Relaxed point defects in Ag2Te3O8 (P21/c)

Each is one defect in a periodic cell, named by the atoms that it adds and removes. Nearby atoms may have rearranged, and its site needn't be the most stable one. Unless it was free, the lattice is the bulk crystal's, which may come from another functional.

One interstitial Ag atom (Ag17O64Te24, charge +1), loosely relaxed in r2SCAN:
105
Lattice="6.7095 -7.4134 -0.0333 6.7095 7.4134 -0.0333 0.9295 0 15.4103" pbc="T T T"
Ag 6.679 3.745 -0.015
O 9.58 -1.09 0.549
O 2.901 -1.102 0.601
Te 11.562 -0.9 0.642
Te 4.931 -0.946 0.698
O 6.999 6.244 0.947
O 6.987 -1.124 0.994
Ag 10.768 2.81 0.989
Ag 3.949 2.734 1.099
O 8.551 -3.452 1.228
O 8.525 3.984 1.244
O 4.743 4.994 1.924
O 4.738 -2.429 1.951
O 4.742 0.436 1.995
O 11.41 0.446 1.965
Te 8.358 -1.8 2.116
Te 8.379 5.691 2.11
Ag 7.859 -5.167 2.267
Ag 7.936 2.251 2.361
O 5.346 -4.711 3.19
O 5.36 2.706 3.186
O 7.082 -6.81 3.401
O 7.051 4.737 3.438
O 7.052 -2.712 3.46
O 7.107 0.614 3.455
Te 5.218 -2.864 3.831
Te 12.003 0.846 3.823
Te 5.22 4.559 3.812
Te 5.308 0.841 3.859
O 3.409 -3.058 4.205
O 10.124 -3.058 4.159
O 3.483 1.01 4.219
O 10.183 1.019 4.2
O 11.884 -1.002 4.447
O 5.188 -1.008 4.482
Ag 2.66 -1.453 5.423
Ag 9.367 -1.459 5.384
Te 2.143 1.922 5.596
Te 8.852 1.914 5.593
O 5.77 -3.256 5.684
O 5.806 1.302 5.715
O 12.539 1.309 5.665
O 5.784 4.152 5.662
O 1.99 0.266 6.477
O 8.698 0.251 6.46
Ag 6.563 -0.933 6.609
Ag 6.566 6.481 6.591
O 3.541 2.623 6.669
O 10.255 2.603 6.666
Te 5.613 -4.638 6.987
Te 5.597 2.785 6.979
O 7.655 -4.77 7.076
O 7.642 2.631 7.092
O 6.689 -2.642 8.271
O 6.7 4.794 8.256
Te 8.731 -2.77 8.367
Te 8.744 4.636 8.368
O 10.795 -2.596 8.649
Ag 7.785 -6.479 8.738
O 4.09 -2.616 8.706
Ag 7.771 0.938 8.755
O 5.644 -0.262 8.903
O 12.354 -0.243 8.856
O 8.513 -1.302 9.649
O 8.573 -4.155 9.665
Te 12.198 -1.906 9.721
O 1.827 -1.294 9.665
O 8.552 3.268 9.681
Te 5.487 -1.919 9.783
Ag 11.689 1.464 9.93
Ag 4.976 1.457 9.958
O 2.452 1.013 10.901
O 9.162 1.009 10.867
O 10.868 -1.009 11.119
O 10.928 3.068 11.139
O 4.156 -1.003 11.162
O 4.228 3.064 11.174
Te 9.129 -4.543 11.516
Te 2.33 -0.839 11.519
Te 9.046 -0.842 11.492
Te 9.124 2.864 11.527
O 7.297 -4.702 11.895
O 7.256 -0.603 11.943
O 7.298 2.691 11.916
O 7.241 6.806 11.893
O 8.998 -2.698 12.158
O 8.99 4.714 12.161
Ag 6.405 5.175 12.987
Ag 6.482 -2.24 13.088
Te 5.987 -5.608 13.242
Te 5.962 1.738 13.24
O 9.613 -4.982 13.396
O 2.89 -0.434 13.386
O 9.624 -0.439 13.355
O 9.63 2.42 13.409
O 5.795 -3.958 14.131
O 5.805 3.443 14.103
Ag 10.244 -2.813 14.337
Ag 3.669 -2.743 14.289
O 7.366 -6.284 14.359
O 7.361 1.197 14.394
Te 2.703 0.947 14.682
Te 9.476 0.92 14.665
O 4.748 1.1 14.779
O 11.48 1.08 14.771

One interstitial Ag atom (Ag17O64Te24, charge -1), loosely relaxed in r2SCAN:
105
Lattice="6.7095 -7.4134 -0.0333 6.7095 7.4134 -0.0333 0.9295 0 15.4103" pbc="T T T"
Ag 6.66 3.844 -0.019
O 2.899 -1.162 0.586
O 9.513 -1.117 0.57
Te 11.438 -0.784 0.607
Te 4.87 -0.89 0.653
Ag 10.819 2.872 0.942
O 7.002 6.208 0.914
O 6.964 -1.104 1.047
Ag 3.872 2.753 1.092
O 8.486 -3.457 1.297
O 8.526 3.955 1.282
O 4.7 5.05 1.929
O 4.723 -2.41 1.985
O 4.702 0.436 2.012
O 11.344 0.467 2.02
Te 8.362 5.681 2.093
Te 8.289 -1.802 2.179
Ag 7.804 -5.189 2.275
Ag 7.937 2.22 2.378
O 5.321 -4.702 3.232
O 5.343 2.712 3.16
O 7.032 -6.816 3.417
O 7.024 4.759 3.43
O 7.01 -2.685 3.53
O 7.07 0.61 3.488
Te 5.155 -2.847 3.832
Te 5.188 4.574 3.77
Te 5.265 0.857 3.854
Te 11.96 0.854 3.858
O 3.351 -3.063 4.23
O 10.101 -3.076 4.155
O 3.436 1.047 4.19
O 10.136 1.025 4.229
O 5.113 -0.992 4.493
O 11.837 -1.001 4.463
Ag 9.326 -1.478 5.375
Ag 2.613 -1.447 5.437
Te 8.818 1.902 5.611
Te 2.105 1.952 5.55
O 5.777 4.146 5.623
O 5.685 -3.233 5.699
O 5.728 1.313 5.716
O 12.487 1.313 5.684
O 1.964 0.299 6.446
O 8.638 0.228 6.453
Ag 6.468 -0.909 6.633
O 3.481 2.672 6.628
Ag 6.565 6.476 6.581
O 10.198 2.569 6.71
O 7.609 -4.749 7.017
Te 5.612 -4.605 7.012
Te 5.552 2.824 6.972
O 7.571 2.581 7.113
O 6.651 -2.678 8.231
O 6.657 4.749 8.208
Te 8.735 -2.682 8.315
Te 8.717 4.547 8.368
O 10.781 -2.445 8.554
Ag 7.846 -6.442 8.726
O 4.076 -2.718 8.714
O 12.426 -0.204 8.811
Ag 7.741 0.911 8.778
O 5.564 -0.339 8.889
O 8.696 -4.114 9.524
O 8.464 -1.272 9.643
O 8.501 5.987 9.614
Te 12.185 -1.853 9.691
O 8.49 3.22 9.712
Te 5.458 -1.986 9.8
Ag 5.083 1.429 9.931
Ag 11.737 1.513 9.926
O 2.51 0.848 10.653
O 9.117 1.038 10.882
O 10.873 -0.864 11.009
O 4.428 3.098 11.058
O 4.154 -1.179 11.183
O 10.865 3.061 11.186
Te 9.303 -4.525 11.435
Te 2.321 -0.849 11.472
Te 9.056 -0.799 11.507
Te 9.067 2.865 11.586
O 6.902 -4.601 11.72
O 7.224 6.768 11.858
O 7.258 -0.575 11.953
O 7.259 2.681 11.992
O 9.113 -2.587 12.142
O 8.937 4.715 12.206
Te 5.969 -5.501 13.05
Ag 6.366 5.124 12.958
Ag 6.51 -2.245 13.058
O 9.7 -0.357 13.349
O 2.928 -0.317 13.295
Te 5.911 1.686 13.349
O 9.617 2.434 13.485
O 3.096 2.497 13.705
O 5.738 -3.935 14.11
O 7.391 -6.203 14.22
O 5.794 3.41 14.181
Ag 3.648 -2.707 14.25
Ag 10.176 -2.756 14.367
O 7.347 1.121 14.42
Te 9.478 0.929 14.733
Te 2.611 0.978 14.69
O 4.838 0.951 14.924
O 11.439 1.017 14.997

One interstitial Ag atom (Ag17O64Te24, charge -3), loosely relaxed in r2SCAN:
105
Lattice="6.7095 -7.4134 -0.0333 6.7095 7.4134 -0.0333 0.9295 0 15.4103" pbc="T T T"
Ag 6.673 3.615 0.086
O 2.882 -1.228 0.421
O 9.534 -0.976 0.438
Te 11.621 -0.976 0.631
Te 4.789 -0.94 0.596
O 6.983 -1.069 0.936
Ag 3.903 2.655 0.972
Ag 10.748 2.847 1.002
O 8.466 -3.476 1.106
O 6.934 6.225 1.167
O 8.478 3.933 1.383
O 4.593 4.818 1.548
O 4.72 -2.452 1.911
Te 8.353 -1.801 1.968
O 4.566 0.346 2.005
O 11.318 0.222 2.11
Ag 7.819 -5.173 2.266
Te 8.321 5.6 2.356
Ag 7.837 2.202 2.457
O 5.365 -4.757 3.136
O 5.21 2.565 3.232
O 7.038 -2.693 3.401
O 7.04 -6.8 3.499
O 7.002 0.51 3.458
O 7.375 4.765 3.741
Te 5.217 -2.902 3.762
Te 5.196 0.763 3.842
Te 11.937 0.817 3.884
Te 4.986 4.514 3.895
O 10.102 1.174 4.147
O 3.429 -3.146 4.179
O 9.867 -3.137 4.277
O 3.371 0.866 4.305
O 5.097 -1.074 4.472
O 11.724 -0.877 4.721
Ag 2.53 -1.604 5.449
Ag 9.146 -1.455 5.356
Te 8.804 1.985 5.531
O 5.805 -3.255 5.639
Te 2.053 1.799 5.639
O 5.746 1.226 5.724
O 12.437 1.41 5.69
O 5.565 4.083 5.778
O 8.663 0.317 6.391
O 1.842 0.146 6.508
Ag 6.521 -0.938 6.572
O 10.159 2.686 6.65
Ag 6.369 6.452 6.654
O 3.455 2.408 6.77
Te 5.574 -4.562 7.009
Te 5.504 2.669 7.016
O 7.569 2.643 7.086
O 7.561 -4.868 7.15
O 6.638 -2.666 8.186
Te 8.75 -2.761 8.316
Te 8.624 4.618 8.313
O 6.661 4.757 8.289
O 4.067 -2.586 8.62
O 10.788 -2.666 8.652
Ag 7.863 0.956 8.694
Ag 7.723 -6.475 8.804
O 5.63 -0.254 8.85
O 12.298 -0.301 8.928
O 8.569 -1.172 9.295
O 1.796 -1.291 9.614
O 8.568 3.255 9.635
Te 5.453 -1.925 9.698
O 8.464 -3.97 9.791
Te 12.109 -1.947 9.83
Ag 4.985 1.424 9.983
Ag 11.726 1.47 9.964
O 2.433 1.008 10.848
O 9.305 1.069 10.842
O 10.842 -1.067 11.137
O 4.116 -1.032 11.087
O 4.195 3.068 11.073
O 10.976 3.178 11.073
Te 2.298 -0.847 11.463
Te 8.973 -0.826 11.524
Te 9.186 2.866 11.49
Te 9.135 -4.543 11.573
O 7.298 -4.815 11.896
O 7.347 2.638 11.862
O 7.207 6.778 11.857
O 8.929 4.707 12.07
O 9.06 -2.85 12.406
O 6.781 -0.151 12.372
Ag 6.281 -2.046 13.131
Te 6.079 1.593 13.108
Ag 6.464 5.152 13.055
Te 6.015 -5.583 13.285
O 2.843 -0.546 13.34
O 9.669 -0.367 13.365
O 3.014 2.223 13.385
O 9.687 2.435 13.351
O 5.872 -3.893 14.086
O 5.854 3.447 14.127
Ag 10.515 -2.794 14.244
O 7.39 -6.274 14.389
Ag 3.51 -2.896 14.354
O 7.412 1.349 14.467
Te 2.776 0.812 14.668
Te 9.505 0.922 14.734
O 4.806 0.902 14.781
O 11.485 1.213 14.842

One interstitial Ag atom (Ag17O64Te24, charge -2, atomic moments summing to 0.9 μB), loosely relaxed in r2SCAN:
105
Lattice="6.7095 -7.4134 -0.0333 6.7095 7.4134 -0.0333 0.9295 0 15.4103" pbc="T T T"
Ag 6.682 3.652 0.054
O 2.866 -1.199 0.535
O 9.561 -1.02 0.528
Te 4.829 -0.942 0.642
Te 11.57 -0.919 0.64
O 6.969 -1.108 0.966
Ag 3.923 2.691 1.015
Ag 10.791 2.839 0.973
O 6.987 6.284 1.053
O 8.516 -3.46 1.171
O 8.489 3.944 1.32
O 4.675 4.958 1.819
O 4.701 -2.445 1.952
Te 8.339 -1.798 2.048
O 4.627 0.376 2.007
O 11.396 0.4 2.01
Te 8.329 5.637 2.217
Ag 7.856 -5.16 2.278
Ag 7.902 2.188 2.42
O 5.337 -4.726 3.174
O 5.307 2.604 3.178
O 7.02 -2.697 3.441
O 7.064 -6.767 3.477
O 7.043 0.519 3.47
O 7.127 4.746 3.518
Te 5.192 -2.885 3.802
Te 11.96 0.845 3.849
Te 5.109 4.525 3.836
Te 5.241 0.795 3.852
O 3.392 -3.125 4.21
O 9.953 -3.104 4.177
O 10.116 1.09 4.154
O 3.411 0.957 4.255
O 5.1 -1.048 4.494
O 11.807 -0.945 4.529
Ag 9.227 -1.481 5.339
Ag 2.59 -1.546 5.433
Te 2.082 1.837 5.618
Te 8.811 1.932 5.551
O 5.773 -3.282 5.657
O 5.761 1.255 5.717
O 12.423 1.327 5.697
O 5.654 4.106 5.753
O 8.669 0.26 6.402
O 1.885 0.17 6.469
Ag 6.537 -0.948 6.59
Ag 6.391 6.465 6.639
O 3.469 2.481 6.736
O 10.171 2.632 6.655
Te 5.571 -4.609 7.013
Te 5.539 2.712 7.017
O 7.563 -4.879 7.121
O 7.585 2.599 7.1
O 6.612 -2.703 8.196
Te 8.725 -2.785 8.324
Te 8.632 4.617 8.326
O 6.646 4.745 8.269
O 10.766 -2.66 8.638
O 4.046 -2.616 8.637
Ag 7.848 0.923 8.724
Ag 7.723 -6.494 8.786
O 5.614 -0.284 8.848
O 12.287 -0.305 8.914
O 8.524 -1.231 9.37
O 1.768 -1.303 9.622
O 8.46 -4.047 9.749
Te 5.436 -1.947 9.712
O 8.531 3.266 9.654
Te 12.1 -1.955 9.806
Ag 4.968 1.4 9.969
Ag 11.701 1.462 9.958
O 9.291 1.068 10.828
O 2.41 0.985 10.866
O 4.089 -1.052 11.086
O 10.815 -1.071 11.128
O 4.183 3.044 11.06
O 10.958 3.168 11.088
Te 2.278 -0.865 11.48
Te 8.969 -0.847 11.52
Te 9.165 2.858 11.493
Te 9.123 -4.561 11.552
O 7.287 -4.806 11.898
O 7.344 2.628 11.908
O 7.185 6.749 11.87
O 8.932 4.697 12.108
O 9.048 -2.841 12.343
O 6.62 -0.159 12.435
Te 6.034 1.569 13.148
Ag 6.437 5.135 13.086
Ag 6.21 -2.075 13.151
Te 6.001 -5.61 13.269
O 2.835 -0.534 13.359
O 9.629 -0.401 13.406
O 2.991 2.257 13.391
O 9.699 2.421 13.368
O 5.853 -3.932 14.101
Ag 10.469 -2.776 14.244
O 5.806 3.481 14.243
Ag 3.547 -2.831 14.325
O 7.379 -6.3 14.375
O 7.407 1.348 14.49
Te 2.743 0.844 14.666
Te 9.472 0.953 14.706
O 4.797 0.879 14.777
O 11.494 1.148 14.826

One interstitial Te atom (Ag16O64Te25, charge +2), loosely relaxed in r2SCAN:
105
Lattice="6.7095 -7.4134 -0.0333 6.7095 7.4134 -0.0333 0.9295 0 15.4103" pbc="T T T"
O 2.899 -1.045 0.326
Te 11.383 -0.814 0.541
O 9.486 -1.195 0.613
Te 4.933 -0.784 0.568
O 8.342 3.96 0.696
O 7.088 6.573 0.688
Ag 4.786 2.972 0.831
Ag 10.668 2.826 0.935
O 6.899 -1.262 0.965
O 8.434 -3.643 1.187
Te 8.402 5.613 1.615
O 11.303 0.567 1.818
O 4.893 0.608 1.877
O 4.425 -2.133 2.017
Ag 7.875 2.32 1.98
O 4.955 5.137 1.988
Te 8.178 -2.042 2.12
Ag 2.527 2.212 2.462
O 6.72 -3.044 3.232
O 5.499 2.835 3.153
O 4.327 -4.412 3.441
O 7.247 0.804 3.368
O 7.157 4.743 3.638
Te 4.962 -2.671 3.806
Te 5.441 0.961 3.782
Te 11.921 1 3.761
Te 5.235 4.639 3.831
O 1.222 -0.027 3.856
O 10.135 -3.058 4.149
O 3.611 1.156 4.098
O 10.124 0.749 4.268
O 5.462 -0.894 4.389
O 3.147 -2.247 4.534
O 12.014 -0.972 4.48
Te 8.179 6.022 4.996
Ag 9.308 -1.474 5.338
Te 8.848 1.862 5.444
Te 8.842 -5.404 5.592
O 5.583 -3.156 5.639
O 5.867 1.369 5.661
O 5.698 4.211 5.739
O 12.438 1.329 5.757
O 2.17 0.232 6.374
O 8.623 0.256 6.408
Ag 6.512 -0.936 6.594
O 10.202 2.61 6.577
O 3.526 2.579 6.73
Ag 11.74 -0.874 6.816
Te 5.47 -4.58 6.933
O 7.628 -4.79 7.045
O 7.671 2.686 7.043
Te 5.682 2.813 7.011
Ag 3.844 -0.101 7.712
O 6.701 -2.601 8.262
Te 8.593 4.543 8.342
O 6.627 4.624 8.341
Te 8.688 -2.804 8.359
O 4.088 -2.526 8.641
O 10.793 -2.575 8.652
Ag 7.855 0.878 8.698
Ag 7.643 -6.471 8.759
O 5.65 -0.299 9.013
O 12.331 -0.345 8.96
O 8.499 -4.192 9.648
O 8.538 -1.324 9.632
O 8.583 3.141 9.613
O 8.47 6.059 9.6
Te 5.446 -2.02 9.839
Te 12.129 -2.005 9.874
Ag 11.646 1.412 9.944
Ag 5.039 1.453 10.061
O 2.441 0.954 10.835
O 9.197 0.925 10.877
O 4.164 3.09 11.111
O 10.89 3.053 11.109
O 4.107 -1.096 11.154
O 10.833 -1.111 11.192
Te 9.083 -4.609 11.496
Te 2.268 -0.892 11.483
Te 8.986 -0.916 11.505
Te 9.085 2.795 11.503
O 7.243 -4.808 11.848
O 7.267 2.579 11.839
O 7.176 -0.696 11.882
O 7.176 6.765 11.851
O 8.895 -2.775 12.14
O 8.896 4.655 12.099
Ag 6.496 -2.322 13.142
Te 12.644 1.718 13.146
Ag 6.424 5.137 13.052
Te 5.891 1.686 13.224
O 9.588 -5.089 13.327
O 2.814 -0.481 13.339
O 9.498 -0.559 13.375
O 9.635 2.318 13.352
Ag 3.768 -2.768 14.029
O 5.729 3.388 14.023
O 5.77 -4.082 14.138
O 7.31 -6.38 14.292
O 7.336 1.077 14.334
Ag 10.203 -2.941 14.384
Te 9.353 0.874 14.616
Te 2.569 0.86 14.667
O 11.442 0.884 14.695
O 4.824 0.996 14.765

One interstitial Te atom (Ag16O64Te25, charge +4), loosely relaxed in r2SCAN:
105
Lattice="6.7095 -7.4134 -0.0333 6.7095 7.4134 -0.0333 0.9295 0 15.4103" pbc="T T T"
Te 11.76 -0.428 0.225
O 9.781 -1.139 0.406
Te 4.661 -0.566 0.433
O 2.832 -1.033 0.578
O 7.283 -1.569 0.889
Ag 5.036 2.962 0.875
O 6.965 6.415 0.908
Ag 10.348 2.747 1.138
O 8.425 4.07 1.179
Te 6.755 -3.287 1.32
O 8.848 -3.534 1.494
O 11.419 0.551 1.83
O 4.9 -2.455 1.885
O 4.669 0.572 1.938
O 11.254 -2.261 2.079
Te 8.204 5.685 2.142
Te 9.302 -1.763 2.157
Ag 7.696 2.353 2.172
Ag 2.072 1.913 2.681
O 5.102 -4.693 3.211
O 6.97 -2.967 3.242
O 5.165 2.756 3.234
O 7.054 0.73 3.339
O 7.053 -6.755 3.361
O 6.948 4.671 3.351
Te 11.99 0.851 3.782
Te 5.1 -2.855 3.862
Te 5.283 0.851 3.851
Te 5.146 4.584 3.904
O 3.276 -2.87 4.141
O 9.996 -2.94 4.209
O 3.462 0.862 4.247
O 10.156 0.866 4.15
O 5.37 -1.034 4.417
O 11.948 -1.001 4.499
Ag 2.597 -1.402 5.53
Te 8.808 1.892 5.525
O 5.766 -3.24 5.64
Ag 9.354 -1.442 5.594
O 12.521 1.343 5.629
O 5.8 1.297 5.69
O 5.721 4.159 5.698
Te 2.074 1.891 5.798
O 8.699 0.314 6.533
O 10.231 2.7 6.491
Ag 6.533 -0.909 6.661
O 1.969 0.246 6.697
O 3.517 2.637 6.747
Ag 6.489 6.496 6.669
Te 5.51 -4.635 6.948
O 7.643 2.674 7.019
Te 5.628 2.761 7.012
O 7.586 -4.768 7.143
O 6.65 -2.636 8.298
O 6.636 4.716 8.298
Te 8.722 -2.78 8.427
Te 8.716 4.672 8.405
O 10.749 -2.658 8.741
O 4.045 -2.612 8.731
Ag 7.728 0.967 8.761
Ag 7.655 -6.44 8.88
O 5.605 -0.254 8.894
O 12.301 -0.301 8.859
O 8.477 -1.293 9.672
O 8.575 3.255 9.693
O 8.46 6.115 9.687
O 8.528 -4.147 9.758
Te 5.468 -1.91 9.777
Te 12.169 -1.941 9.776
Ag 4.884 1.444 9.928
Ag 11.644 1.413 9.924
O 9.117 1.02 10.888
O 2.382 1.024 10.968
O 10.843 -0.987 11.137
O 4.112 -0.975 11.211
O 10.97 3.03 11.184
O 4.239 3.013 11.262
Te 9.024 -0.844 11.5
Te 9.152 2.865 11.521
Te 9.128 -4.55 11.579
Te 2.293 -0.844 11.561
O 7.292 2.727 11.909
O 7.292 -4.666 12.014
O 7.235 -0.591 11.96
O 7.213 6.79 11.976
O 8.998 -2.704 12.201
O 8.986 4.686 12.187
Ag 6.411 -2.185 13.103
Te 6.034 1.766 13.074
Ag 6.465 5.141 13.104
Te 5.937 -5.485 13.231
O 9.611 -0.442 13.358
O 9.607 2.389 13.431
O 9.581 -5.022 13.489
O 2.808 -0.465 13.472
O 5.792 3.348 14.08
O 5.791 -3.894 14.218
Ag 10.469 -2.757 14.157
Ag 3.554 -2.791 14.351
O 7.328 1.091 14.35
O 7.243 -6.302 14.484
Te 9.324 0.905 14.637
Te 2.679 0.905 14.744
O 4.8 0.922 14.789
O 11.484 1.073 14.808

One interstitial Te atom (Ag16O64Te25, charge -2), loosely relaxed in r2SCAN:
105
Lattice="6.7095 -7.4134 -0.0333 6.7095 7.4134 -0.0333 0.9295 0 15.4103" pbc="T T T"
O 7.486 -2.286 0.341
O 2.882 -1.322 0.524
O 9.633 -1.028 0.501
O 8.471 -4.732 0.642
Te 4.699 -0.785 0.679
Te 11.669 -0.819 0.663
Te 6.66 -3.9 1.019
Ag 4.644 2.788 1.029
O 6.966 6.302 1.06
Ag 10.292 2.77 1.158
O 8.29 3.871 1.449
O 5.004 -2.601 1.451
O 11.404 -2.298 1.959
Te 8.44 -1.528 2.004
O 7.117 -0.192 1.96
O 11.459 0.513 1.999
Ag 7.495 1.969 2.105
Te 8.26 5.574 2.225
O 4.29 -0.075 2.381
O 7.482 -3.257 2.648
Ag 2.315 1.801 2.593
O 5.393 2.849 3.23
O 5.246 -4.679 3.296
O 7.065 -6.745 3.619
O 6.996 4.953 3.644
Te 11.98 0.921 3.89
Te 5.127 4.62 3.866
Te 5.064 -2.746 4.004
Te 5.228 0.718 4.149
O 3.232 -2.988 4.192
O 10.033 -3.035 4.236
O 10.104 1.091 4.184
O 3.431 1.208 4.4
O 11.691 -0.941 4.486
O 4.872 -0.943 5.101
Ag 9.308 -1.375 5.382
Ag 2.345 -1.425 5.451
Te 8.789 2.016 5.528
O 5.806 -3.323 5.731
O 5.647 4.264 5.75
Te 8.766 -5.416 5.777
O 12.347 1.306 5.818
O 5.711 1.413 5.969
O 8.655 0.361 6.43
O 1.931 0.316 6.626
O 10.149 2.787 6.567
Ag 6.624 -0.905 6.705
Ag 6.387 6.572 6.659
O 3.409 2.704 6.928
O 7.627 2.781 7.041
Te 5.516 -4.593 7.112
Te 5.624 2.943 7.13
O 7.501 -4.832 7.253
O 6.701 4.857 8.233
O 6.684 -2.669 8.257
Te 8.781 4.814 8.299
Te 8.764 -2.829 8.39
O 4.126 -2.439 8.598
O 10.827 -2.615 8.697
Ag 7.831 1.064 8.773
Ag 7.748 -6.474 8.885
O 12.302 -0.262 8.936
O 5.796 -0.198 8.905
O 8.708 3.365 9.493
O 8.521 -1.4 9.64
O 8.565 -4.147 9.728
O 1.808 -1.226 9.682
Te 5.514 -1.853 9.779
Te 12.215 -1.924 9.812
Ag 5.043 1.525 9.968
Ag 11.838 1.5 9.994
O 9.311 0.863 10.577
O 2.464 1.089 10.887
O 4.201 -0.833 10.962
O 11.139 3.222 11.022
O 10.921 -1.173 11.189
O 4.215 3.114 11.218
Te 9.084 -0.8 11.431
Te 9.302 2.964 11.405
Te 9.129 -4.515 11.602
Te 2.411 -0.74 11.551
O 6.901 2.943 11.765
O 7.292 -0.546 11.889
O 7.31 6.877 11.941
O 7.308 -4.699 11.97
O 9.134 4.85 12.099
O 8.963 -2.648 12.205
Ag 6.514 -2.142 13.097
Te 6 1.997 13.078
Ag 6.56 5.241 13.108
O 9.721 -0.22 13.226
O 3.123 -0.293 13.262
Te 5.965 -5.532 13.38
O 9.662 -4.987 13.442
O 9.853 2.603 13.574
Ag 10.441 -2.688 14.188
O 7.457 1.344 14.192
O 5.775 3.543 14.187
O 5.99 -3.85 14.264
Ag 3.584 -2.738 14.294
O 7.341 -6.254 14.424
Te 9.424 1.089 14.598
Te 2.784 0.972 14.81
O 11.525 1.136 14.9
O 4.741 1.066 15.151

One interstitial Te atom (Ag16O64Te25, charge -4), loosely relaxed in r2SCAN:
105
Lattice="6.7095 -7.4134 -0.0333 6.7095 7.4134 -0.0333 0.9295 0 15.4103" pbc="T T T"
O 2.879 -1.313 0.532
Te 11.494 -0.605 0.531
O 8.48 -4.703 0.594
Te 4.669 -0.704 0.625
O 9.467 -1.112 0.744
Te 6.709 -3.699 0.821
Ag 4.496 2.974 0.945
O 6.894 6.298 1
Ag 10.329 2.871 1.099
O 5.019 -2.486 1.542
O 8.297 3.916 1.46
O 11.297 -2.252 2.064
O 11.452 0.549 2.05
O 7.296 -0.125 2.208
Ag 7.624 2.033 2.178
Te 8.184 5.64 2.176
O 4.375 0.136 2.29
O 7.762 -2.892 2.371
Te 8.75 -1.264 2.495
Ag 2.241 1.845 2.578
O 5.378 2.848 3.202
O 5.487 -4.698 3.38
O 7.108 -6.871 3.639
O 6.986 4.951 3.633
Te 12.035 0.904 3.929
Te 5.12 4.618 3.852
Te 5.178 -2.771 3.967
O 3.348 -3.008 4.117
Te 5.273 0.772 4.084
O 10.153 1.168 4.202
O 10.046 -3.076 4.337
O 3.453 1.199 4.343
O 11.665 -0.946 4.535
O 4.914 -0.935 4.977
Ag 2.449 -1.46 5.407
Ag 9.401 -1.463 5.626
Te 8.818 2.006 5.565
Te 8.799 -5.447 5.691
O 5.714 4.233 5.732
O 5.751 -3.259 5.811
O 12.383 1.291 5.825
O 5.689 1.386 5.986
O 8.638 0.343 6.442
O 2.002 0.296 6.575
O 10.149 2.768 6.625
Ag 6.483 6.548 6.648
Ag 6.531 -0.954 6.722
O 3.427 2.731 6.821
O 7.541 -4.827 7.142
O 7.616 2.732 7.089
Te 5.607 2.93 7.119
Te 5.588 -4.574 7.163
O 6.728 4.849 8.243
Te 8.787 -2.862 8.332
O 6.643 -2.838 8.287
Te 8.772 4.71 8.354
O 10.836 -2.523 8.624
O 4.125 -2.592 8.69
Ag 7.715 0.991 8.742
Ag 7.821 -6.478 8.848
O 5.723 -0.355 8.875
O 12.376 -0.216 8.918
O 8.84 -4.356 9.407
O 8.633 3.326 9.628
O 8.427 -1.592 9.723
O 1.871 -1.253 9.658
Te 12.184 -1.863 9.813
Te 5.513 -1.973 9.854
Ag 5.043 1.379 9.912
Ag 11.874 1.529 10.016
O 9.248 0.848 10.382
O 2.498 0.989 10.898
O 10.894 -1.073 11.11
O 4.214 -0.968 11.051
O 11.13 3.232 11.059
Te 9.015 -0.721 11.425
O 4.486 2.855 11.369
Te 9.294 2.88 11.485
Te 9.183 -4.572 11.609
Te 2.387 -0.815 11.552
O 7.192 -0.409 11.783
O 7.043 2.962 11.817
O 7.274 6.813 11.886
O 7.149 -4.897 12.061
O 9.062 4.765 12.075
O 8.973 -2.321 12.401
Te 5.859 2.044 12.905
Ag 6.641 -2.164 13.098
O 9.681 0.207 13.051
Ag 6.471 5.26 13.099
Te 5.917 -5.605 13.337
O 3.027 -0.426 13.316
O 2.917 2.265 13.511
O 9.72 2.764 13.946
Ag 3.978 -2.575 14.02
O 5.591 3.56 14.055
O 5.91 -3.964 14.31
Ag 10.332 -2.685 14.252
O 7.296 1.414 14.266
O 7.208 -6.407 14.482
Te 9.159 1.147 14.644
Te 2.734 0.917 14.862
O 8.114 -2.353 15.108
O 11.459 0.975 15.136
O 4.686 1.033 15.172
